Relaxed surfaces of Sc2AsS (R-3m)

Miller indices refer to the conventional cell with roughly a = 3.8 Å, c = 18.6 Å. A slab's termination, or an adsorbate's site, needn't be the most stable one. Unless it was free, the lattice is the bulk crystal's, which may come from another functional.

A (10-14) slab (5 As, 5 S and 10 Sc atoms), relaxed in r2SCAN:
20
Lattice="3.7841 0 0 0 7.5604 0 0 0 25.6065" pbc="T T F"
As 1.892 1.868 7.262
S 1.892 5.677 7.409
Sc 0 0.005 7.635
Sc 0 3.761 7.582
Sc 1.892 1.869 10.085
Sc 1.892 5.682 10.105
S 0 0.002 10.154
As 0 3.772 10.157
Sc 0 0.007 12.788
S 1.892 1.886 12.803
Sc 0 3.765 12.819
As 1.892 5.666 12.803
As 0 0.001 15.449
Sc 1.892 1.903 15.522
S 0 3.77 15.453
Sc 1.892 5.651 15.501
Sc 0 0.012 18.025
Sc 0 3.768 17.971
S 1.892 5.655 18.198
As 1.892 1.904 18.344

A (10-14) slab with S2Sc2 beyond the crystal's formula (8 As, 10 S and 18 Sc atoms), relaxed in r2SCAN:
36
Lattice="3.7841 0 0 0 15.1207 0 0 0 28.2809" pbc="T T F"
S 1.892 13.039 7.446
Sc 0 11.53 7.657
As 0 3.758 9.962
S 0 0.063 10.113
S 0 7.523 10.11
Sc 1.892 13.292 10.084
Sc 1.892 9.369 10.213
As 0 11.304 10.175
Sc 1.892 1.909 10.328
Sc 1.892 5.629 10.28
Sc 0 -0.001 12.778
S 1.892 1.89 12.838
Sc 0 3.757 12.807
As 1.892 5.659 12.844
Sc 0 7.561 12.842
S 1.892 9.435 12.787
Sc 0 11.322 12.838
As 1.892 13.226 12.768
As 0 0.008 15.437
S 0 3.776 15.443
Sc 1.892 9.466 15.443
Sc 1.892 13.226 15.439
Sc 1.892 1.909 15.474
Sc 1.892 5.667 15.503
As 0 7.561 15.513
S 0 11.352 15.493
Sc 0 0.037 18.001
Sc 0 3.757 17.953
As 1.892 9.483 18.105
Sc 0 11.418 18.068
S 1.892 5.603 18.168
Sc 0 7.495 18.197
S 1.892 13.264 18.171
As 1.892 1.908 18.319
Sc 1.892 9.257 20.624
S 0 7.748 20.835

A (10-14) slab with S2 beyond the crystal's formula (8 As, 10 S and 16 Sc atoms), relaxed in r2SCAN:
34
Lattice="3.7841 0 0 0 15.1207 0 0 0 25.6065" pbc="T T F"
As 1.892 9.522 7.351
S 1.892 5.939 7.479
Sc 0 7.597 7.586
Sc 0 11.475 7.586
S 1.892 13.159 7.562
As 0 3.673 9.954
Sc 1.892 5.559 9.954
S 0 7.577 10.136
Sc 1.892 9.482 10.108
Sc 1.892 13.315 10.059
S 0 0.044 10.203
As 0 11.37 10.199
Sc 1.892 1.856 10.288
Sc 0 3.794 12.736
As 1.892 5.661 12.736
S 1.892 1.886 12.803
Sc 0 7.542 12.758
S 1.892 9.447 12.803
Sc 0 11.352 12.848
As 1.892 13.232 12.87
Sc 0 15.099 12.871
Sc 1.892 1.916 15.319
S 0 3.728 15.404
As 0 7.523 15.407
Sc 1.892 5.578 15.547
Sc 1.892 9.411 15.498
S 0 11.316 15.471
As 0 0.1 15.653
Sc 1.892 13.334 15.653
S 1.892 5.734 18.044
Sc 0 7.418 18.021
Sc 0 11.296 18.021
S 1.892 12.954 18.127
As 1.892 9.371 18.255
